Relaxed surfaces of HfZr3O8 (P-42m)

Miller indices refer to the conventional cell with roughly a = 5.1 Å, c = 5.2 Å. A slab's termination, or an adsorbate's site, needn't be the most stable one. Unless it was free, the lattice is the bulk crystal's, which may come from another functional.

A (111) slab (3 Hf, 24 O and 9 Zr atoms), relaxed in r2SCAN with the first 20 atoms held:
36
Lattice="7.1906 0 0 3.5953 6.3398 0 0 0 22.7308" pbc="T T F"
O 3.595 6.234 6.3
O 7.191 6.241 6.324
O 5.416 3.437 6.549
O 8.965 3.437 6.549
Zr 3.595 4.382 7.148
Hf 7.191 4.381 7.158
Zr 1.802 1.12 7.25
Zr 5.389 1.12 7.25
O 7.191 1.946 7.837
O 3.595 1.979 7.818
O 5.386 5.597 8.082
O 8.995 5.597 8.082
O 3.595 4.116 9.235
O 7.191 4.132 9.211
O 1.812 1.419 9.543
O 5.379 1.419 9.543
Hf 3.595 2.262 10.123
Zr 7.191 2.262 10.123
Zr 5.393 5.432 10.123
Zr 8.988 5.432 10.123
O 3.595 6.317 10.725
O 7.191 6.305 10.726
O 5.392 3.537 11.017
O 8.989 3.537 11.017
O 3.595 2.092 12.172
O 7.191 2.103 12.163
O 5.386 5.722 12.406
O 8.995 5.722 12.406
Zr 3.595 0.204 12.976
Hf 7.191 0.254 12.985
Zr 5.39 3.302 13.101
Zr 8.991 3.302 13.101
O 3.595 4.265 13.706
O 7.191 4.273 13.695
O 1.755 1.433 13.931
O 5.435 1.433 13.931

A (111) slab with F added as an adsorbate (1 F, 3 Hf, 24 O and 9 Zr atoms, net moment 1 μB), relaxed in r2SCAN with the first 20 atoms held:
37
Lattice="7.1906 0 0 3.5953 6.3398 0 0 0 22.7308" pbc="T T F"
O 3.595 6.234 6.3
O 7.191 6.241 6.324
O 5.416 3.437 6.549
O 8.965 3.437 6.549
Zr 3.595 4.382 7.148
Hf 7.191 4.381 7.158
Zr 1.802 1.12 7.25
Zr 5.389 1.12 7.25
O 7.191 1.946 7.837
O 3.595 1.979 7.818
O 5.386 5.597 8.082
O 8.995 5.597 8.082
O 3.595 4.116 9.235
O 7.191 4.132 9.211
O 1.812 1.419 9.543
O 5.379 1.419 9.543
Hf 3.595 2.262 10.123
Zr 7.191 2.262 10.123
Zr 5.393 5.432 10.123
Zr 8.988 5.432 10.123
O 3.588 6.32 10.509
O 7.21 6.274 10.794
O 8.92 3.549 10.978
O 5.43 3.541 11.073
O 3.472 2.109 12.134
O 7.295 2.016 12.295
O 9.073 5.631 12.469
O 5.311 5.895 12.49
Zr 3.65 0.198 12.972
Zr 8.972 3.437 12.996
Zr 5.373 3.295 13.115
Hf 7.136 0.18 13.393
O 3.62 4.205 13.683
O 7.157 4.325 13.65
O 5.237 1.421 13.863
O 1.946 1.461 14.034
F 7.166 0.075 15.293

A (111) slab with F added as an adsorbate (1 F, 3 Hf, 24 O and 9 Zr atoms, net moment 1 μB), relaxed in r2SCAN with the first 20 atoms held:
37
Lattice="7.1906 0 0 3.5953 6.3398 0 0 0 22.7308" pbc="T T F"
O 1.757 1.446 6.295
O 5.434 1.446 6.295
O 3.595 4.267 6.524
O 7.191 4.275 6.538
Zr 5.39 3.31 7.131
Zr 8.991 3.31 7.131
Hf 7.191 0.256 7.239
Zr 3.595 0.208 7.254
O 5.383 5.735 7.815
O 8.998 5.735 7.815
O 3.595 2.093 8.068
O 7.191 2.093 8.073
O 5.404 3.564 9.211
O 8.977 3.564 9.211
O 3.595 6.287 9.532
O 7.191 6.275 9.514
Hf 3.595 2.262 10.107
Zr 7.191 2.262 10.107
Zr 5.393 5.432 10.107
Zr 8.988 5.432 10.107
O 5.402 1.398 10.617
O 1.797 1.401 10.725
O 7.209 4.146 10.945
O 3.559 4.155 11.04
O 5.504 5.588 12.142
O 8.79 5.641 12.24
O 3.628 1.849 12.418
O 7.205 2.111 12.427
Zr 1.797 1.167 12.966
Hf 7.243 4.252 12.969
Zr 3.634 4.378 13.099
Zr 5.485 1.196 13.156
O 5.387 3.438 13.597
O 9.033 3.404 13.676
O 3.658 6.28 13.768
O 6.608 5.995 14.065
F 4.945 1.023 14.996

A (111) slab with F added as an adsorbate (1 F, 3 Hf, 24 O and 9 Zr atoms, net moment 1 μB), relaxed in r2SCAN with the first 20 atoms held:
37
Lattice="7.1906 0 0 3.5953 6.3398 0 0 0 22.7308" pbc="T T F"
O 1.757 1.446 6.295
O 5.434 1.446 6.295
O 3.595 4.267 6.524
O 7.191 4.275 6.538
Zr 5.39 3.31 7.131
Zr 8.991 3.31 7.131
Hf 7.191 0.256 7.239
Zr 3.595 0.208 7.254
O 5.383 5.735 7.815
O 8.998 5.735 7.815
O 3.595 2.093 8.068
O 7.191 2.093 8.073
O 5.404 3.564 9.211
O 8.977 3.564 9.211
O 3.595 6.287 9.532
O 7.191 6.275 9.514
Hf 3.595 2.262 10.107
Zr 7.191 2.262 10.107
Zr 5.393 5.432 10.107
Zr 8.988 5.432 10.107
O 1.774 1.374 10.692
O 5.416 1.374 10.693
O 7.191 4.129 10.901
O 3.595 4.211 11.029
O 3.595 1.914 12.221
O 5.65 5.605 12.236
O 8.733 5.605 12.237
O 7.191 2.109 12.427
Zr 1.793 1.171 12.979
Zr 5.396 1.172 12.977
Hf 7.19 4.165 13.017
Zr 3.594 4.354 13.091
O 5.3 3.334 13.577
O 9.08 3.334 13.578
O 3.596 6.295 13.757
O 3.595 1.005 14.205
F 7.185 5.014 14.767
